Relaxed crystal structures

V3GaO (Cmcm), relaxed in r2SCAN:
{"group": "Cmcm", "cell": {"a": 3.002, "b": 10.096, "c": 8.22}, "sites": [["V", "4c", 0, 0.009, 0.25], ["V", "8f", 0, 0.367, 0.0496], ["Ga", "4c", 0, 0.7324, 0.25], ["O", "4a", 0, 0, 0]]}

V3AsO (Cmcm), relaxed in r2SCAN:
{"group": "Cmcm", "cell": {"a": 3.151, "b": 10.024, "c": 8.068}, "sites": [["V", "4c", 0, 0.0249, 0.25], ["V", "8f", 0, 0.3633, 0.0519], ["As", "4c", 0, 0.7351, 0.25], ["O", "4a", 0, 0, 0]]}
